Relaxed structures: Fm-3m RbCl(100) on Pnna GeAsSe(001)

5 cells of RbCl(100) on 2 of GeAsSe(001), with [031] along [100]; the film is strained by −1.7% and −1.7% in the plane and +0.5% along its normal. The learned potential PET-MAD placed the film on the substrate, for up to three pairs of terminations. DFT then relaxed up to 6 Å on each side of the interface, with the rest of the substrate held and the rest of the film rigid, and the same atoms of each slab alone.

The interface (32 As, 30 Cl, 32 Ge, 30 Rb and 32 Se atoms), relaxed in r2SCAN+rVV10:
156
Lattice="10.1823 0 0 0 10.1889 0 0 0 56" pbc="T T F"
Se 4.739 1.583 7.569
Se 9.83 1.583 7.569
Se 2.9 8.609 7.567
Se 7.992 8.609 7.567
As 2.148 4.232 7.845
As 7.239 4.232 7.845
As 0.402 5.965 7.843
As 5.493 5.965 7.843
Ge 3.823 0 9.051
Ge 8.914 0 9.051
Ge 1.03 2.556 9.243
Ge 6.122 2.556 9.243
Ge 1.521 7.64 9.245
Ge 6.612 7.64 9.245
Ge 3.821 5.096 9.447
Ge 8.912 5.096 9.447
As 2.145 0.879 10.643
As 7.237 0.879 10.643
As 0.406 9.315 10.649
As 5.497 9.315 10.649
Se 4.718 3.491 10.923
Se 9.809 3.491 10.923
Se 2.925 6.698 10.922
Se 8.016 6.698 10.922
Se 2.181 3.502 13.546
Se 7.272 3.502 13.546
Se 0.365 6.687 13.546
Se 5.456 6.687 13.546
As 4.691 0.873 13.781
As 9.783 0.873 13.781
As 2.945 9.316 13.781
As 8.037 9.316 13.781
Ge 1.273 5.094 15.032
Ge 6.364 5.094 15.032
Ge 3.595 2.547 15.207
Ge 8.687 2.547 15.207
Ge 4.041 7.642 15.207
Ge 9.133 7.642 15.207
Ge 1.273 0 15.383
Ge 6.364 0 15.383
As 4.691 4.222 16.633
As 9.783 4.222 16.633
As 2.945 5.967 16.633
As 8.037 5.967 16.633
Se 2.181 1.592 16.869
Se 7.272 1.592 16.869
Se 0.365 8.597 16.869
Se 5.456 8.597 16.869
Se 4.726 1.592 19.467
Se 9.818 1.592 19.467
Se 2.91 8.597 19.467
Se 8.002 8.597 19.467
As 2.146 4.222 19.702
As 7.237 4.222 19.702
As 0.4 5.967 19.702
As 5.491 5.967 19.702
Ge 3.818 0 20.953
Ge 8.909 0 20.953
Ge 1.05 2.547 21.129
Ge 6.141 2.547 21.129
Ge 1.496 7.642 21.129
Ge 6.587 7.642 21.129
Ge 3.818 5.094 21.304
Ge 8.909 5.094 21.304
As 2.146 0.873 22.555
As 7.237 0.873 22.555
As 0.4 9.316 22.555
As 5.491 9.316 22.555
Se 4.726 3.502 22.79
Se 9.818 3.502 22.79
Se 2.91 6.687 22.79
Se 8.002 6.687 22.79
Se 7.272 3.482 25.386
Se 0.378 6.693 25.447
Se 5.451 6.71 25.397
Se 2.172 3.488 25.46
As 4.658 0.872 25.676
As 9.817 0.869 25.711
As 2.915 9.317 25.722
As 8.068 9.319 25.664
Ge 1.274 5.095 26.93
Ge 6.362 5.092 26.851
Ge 3.586 2.542 27.123
Ge 8.672 2.557 27.074
Ge 4.061 7.637 27.092
Ge 9.138 7.639 27.103
Ge 6.368 0.001 27.235
Ge 1.27 10.186 27.358
As 4.724 4.228 28.495
As 9.751 4.235 28.506
As 2.975 5.954 28.512
As 8.003 5.961 28.487
Se 7.285 1.572 28.74
Se 2.217 1.588 28.827
Se 0.317 8.586 28.814
Se 5.462 8.621 28.75
Rb 4.315 0.868 31.905
Cl 3.266 3.943 31.885
Cl 9.406 6.019 31.907
Rb 8.358 9.086 31.911
Rb 0.224 2.935 31.998
Rb 6.339 4.973 32.006
Rb 2.259 7.028 32.018
Cl 1.248 10.08 31.983
Cl 7.349 1.954 32.114
Cl 5.319 7.989 32.091
Cl 4.301 0.892 35.216
Cl 0.238 2.938 35.25
Rb 3.295 3.94 35.237
Rb 9.392 5.989 35.246
Cl 8.387 9.038 35.217
Rb 7.36 1.901 35.319
Cl 6.343 4.966 35.255
Cl 2.268 6.994 35.258
Rb 5.329 8.03 35.31
Rb 1.253 10.061 35.267
Rb 4.313 0.883 38.548
Cl 7.368 1.902 38.548
Rb 0.24 2.921 38.548
Cl 3.295 3.94 38.548
Rb 6.35 4.958 38.548
Cl 9.404 5.977 38.548
Rb 2.277 6.996 38.548
Cl 5.331 8.015 38.548
Rb 8.386 9.034 38.548
Cl 1.258 10.053 38.548
Cl 4.313 0.883 41.843
Rb 7.368 1.902 41.843
Cl 0.24 2.921 41.843
Rb 3.295 3.94 41.843
Cl 6.35 4.958 41.843
Rb 9.404 5.977 41.843
Cl 2.277 6.996 41.843
Rb 5.331 8.015 41.843
Cl 8.386 9.034 41.843
Rb 1.258 10.053 41.843
Rb 4.323 0.878 45.137
Cl 7.375 1.897 45.149
Rb 0.251 2.916 45.137
Cl 3.302 3.935 45.149
Rb 6.36 4.954 45.137
Cl 9.412 5.973 45.149
Rb 2.287 6.992 45.137
Cl 5.339 8.011 45.149
Rb 8.396 9.03 45.137
Cl 1.266 10.049 45.149
Cl 4.314 0.883 48.411
Rb 7.37 1.902 48.408
Cl 0.242 2.92 48.411
Rb 3.297 3.94 48.408
Cl 6.351 4.958 48.411
Rb 9.407 5.978 48.408
Cl 2.278 6.996 48.411
Rb 5.334 8.016 48.408
Cl 8.387 9.034 48.411
Rb 1.261 10.053 48.408

The strained slab of Fm-3m RbCl(100) alone (30 Cl and 30 Rb atoms), relaxed in r2SCAN+rVV10:
60
Lattice="10.1823 0 0 0 10.1889 0 0 0 30.24" pbc="T T F"
Rb 4.308 0.893 6.91
Cl 7.364 1.912 6.903
Rb 0.236 2.931 6.918
Cl 3.291 3.95 6.913
Rb 6.345 4.968 6.92
Cl 9.399 5.985 6.913
Rb 2.272 7.005 6.919
Cl 5.325 8.025 6.908
Rb 8.382 9.041 6.91
Cl 1.253 10.062 6.907
Cl 4.317 0.884 10.171
Rb 7.373 1.9 10.182
Cl 0.244 2.922 10.176
Rb 3.3 3.94 10.176
Cl 6.353 4.959 10.177
Rb 9.408 5.978 10.177
Cl 2.28 6.998 10.176
Rb 5.337 8.017 10.183
Cl 8.39 9.035 10.171
Rb 1.262 10.053 10.178
Rb 4.319 0.875 13.474
Cl 7.373 1.894 13.474
Rb 0.246 2.913 13.474
Cl 3.301 3.932 13.474
Rb 6.355 4.95 13.474
Cl 9.41 5.969 13.474
Rb 2.282 6.988 13.474
Cl 5.337 8.007 13.474
Rb 8.392 9.026 13.474
Cl 1.264 10.045 13.474
Cl 4.319 0.875 16.769
Rb 7.373 1.894 16.769
Cl 0.246 2.913 16.769
Rb 3.301 3.932 16.769
Cl 6.355 4.95 16.769
Rb 9.41 5.969 16.769
Cl 2.282 6.988 16.769
Rb 5.337 8.007 16.769
Cl 8.392 9.026 16.769
Rb 1.264 10.045 16.769
Rb 4.329 0.87 20.064
Cl 7.381 1.889 20.075
Rb 0.256 2.908 20.064
Cl 3.308 3.927 20.075
Rb 6.365 4.946 20.064
Cl 9.417 5.965 20.075
Rb 2.292 6.984 20.064
Cl 5.344 8.003 20.075
Rb 8.402 9.021 20.064
Cl 1.271 10.04 20.075
Cl 4.32 0.875 23.338
Rb 7.376 1.894 23.335
Cl 0.247 2.912 23.338
Rb 3.303 3.932 23.335
Cl 6.356 4.95 23.338
Rb 9.412 5.97 23.335
Cl 2.284 6.988 23.338
Rb 5.339 8.008 23.335
Cl 8.393 9.026 23.338
Rb 1.266 10.045 23.335
